Relaxed crystal structures

Ca2SeBr2 (P-3m1), relaxed in r2SCAN:
{"group": "P-3m1", "cell": {"a": 4.227, "c": 9.944}, "sites": [["Ca", "2d", "1/3", "2/3", 0.1722], ["Se", "1a", 0, 0, 0], ["Br", "2d", "1/3", "2/3", 0.671]]}

CaAg2Se2 (P-3m1), relaxed in r2SCAN:
{"group": "P-3m1", "cell": {"a": 4.332, "c": 7.12}, "sites": [["Ag", "2d", "1/3", "2/3", 0.3885], ["Ca", "1a", 0, 0, 0], ["Se", "2d", "1/3", "2/3", 0.7746]]}

Na2CaO2 (P-3m1), relaxed in r2SCAN:
{"group": "P-3m1", "cell": {"a": 3.604, "c": 6.036}, "sites": [["Na", "2d", "1/3", "2/3", 0.3642], ["Ca", "1a", 0, 0, 0], ["O", "2d", "1/3", "2/3", 0.7806]]}

Ca2SBr2 (P-3m1), relaxed in r2SCAN:
{"group": "P-3m1", "cell": {"a": 4.132, "c": 9.899}, "sites": [["Ca", "2d", "1/3", "2/3", 0.1638], ["S", "1a", 0, 0, 0], ["Br", "2d", "1/3", "2/3", 0.6737]]}

Ca2SF2 (P-3m1), relaxed in r2SCAN:
{"group": "P-3m1", "cell": {"a": 3.916, "c": 6.498}, "sites": [["Ca", "2d", "1/3", "2/3", 0.2585], ["S", "1a", 0, 0, 0], ["F", "2d", "1/3", "2/3", 0.6185]]}
